Relaxed structures: In0.1875Ga0.8125As/In0.25Al0.6875Ga0.0625P on GaAs(001)

Each layer is strained to the substrate's lattice, and an alloy is one quasirandom cell.

A superlattice of the two layers (Al16As24Ga21In11P24), relaxed in r2SCAN:
96
Lattice="7.9917 0 0 0 7.9917 0 0 0 33.8429" pbc="T T T"
Ga 4.015 4.014 0.747
Ga 7.97 4.015 0.735
Ga 4.017 7.97 0.743
In 7.973 7.966 0.739
As 2.011 3.999 2.146
As 5.978 4.02 2.19
As 2.104 7.989 2.225
As 5.889 7.973 2.27
Ga 2.05 2.015 3.597
Ga 5.942 2.017 3.611
Ga 2.051 5.977 3.604
Ga 5.943 5.979 3.65
As 0.004 1.999 4.91
As 0.012 5.993 4.927
As 3.992 2.01 5.114
As 3.986 5.982 5.129
In 0.005 0.004 6.544
In 0.005 3.992 6.547
Ga 3.992 0.003 6.558
Ga 3.992 3.993 6.553
As 2.087 0.001 8.084
As 5.906 0 8.078
As 2.101 3.994 8.064
As 5.892 3.995 8.058
Ga 2.048 2.01 9.477
Ga 5.944 2.01 9.476
Ga 2.048 5.981 9.479
Ga 5.944 5.981 9.478
As 0.002 2.082 10.814
As 0.001 5.911 10.821
As 3.994 1.994 10.95
As 3.996 5.998 10.956
Ga 0.003 3.992 12.331
In 0.006 0.004 12.359
Ga 3.994 0.004 12.368
Ga 3.993 3.992 12.351
As 2.009 3.992 13.774
As 5.984 3.985 13.758
As 2.103 0.004 13.878
As 5.892 0.012 13.861
Ga 2.053 2.024 15.247
Ga 5.941 2.025 15.239
Ga 2.055 5.968 15.232
Ga 5.941 5.968 15.191
As 7.974 5.987 16.506
As 7.989 2.006 16.553
As 4.023 5.961 16.71
As 4.001 2.03 16.755
Al 4.015 7.971 18.123
In 7.961 7.97 18.148
Al 4.016 4.018 18.203
In 7.963 4.018 18.166
P 2.108 7.885 19.5
P 5.871 -0.001 19.601
P 2.086 4.102 19.558
P 5.899 3.999 19.657
In 2.045 1.976 20.931
Al 5.943 1.978 20.944
Al 2.044 6.017 20.938
Al 5.946 6.016 20.947
P 0.001 6.098 22.194
P 7.895 1.898 22.273
P 3.993 5.997 22.332
P 4.092 1.998 22.411
Al 4.01 4.01 23.675
In 7.976 4.015 23.666
Al 4.01 7.98 23.673
Al 7.976 7.978 23.657
P 2.009 7.991 24.976
P 5.984 7.98 25.002
P 2.105 3.996 25.069
P 5.882 4.004 25.099
Ga 2.047 1.976 26.347
Al 5.951 1.974 26.348
Al 2.048 6.016 26.343
Al 5.951 6.016 26.346
P 7.987 5.999 27.533
P 0.001 1.992 27.565
P 4.011 6.024 27.732
P 4 1.969 27.759
Al 4.008 4.011 29.043
In 7.969 4.01 29.072
Al 4.008 7.976 29.118
In 7.971 7.976 29.088
P 2.11 4.095 30.428
P 5.869 3.994 30.513
P 2.086 7.892 30.487
P 5.898 0.001 30.57
In 2.042 2.02 31.862
Al 5.945 2.021 31.86
Al 2.042 5.968 31.856
Al 5.949 5.97 31.854
P 7.989 5.89 33.105
P 7.889 2.098 33.198
P 3.999 5.989 33.236
P 4.096 1.998 33.328
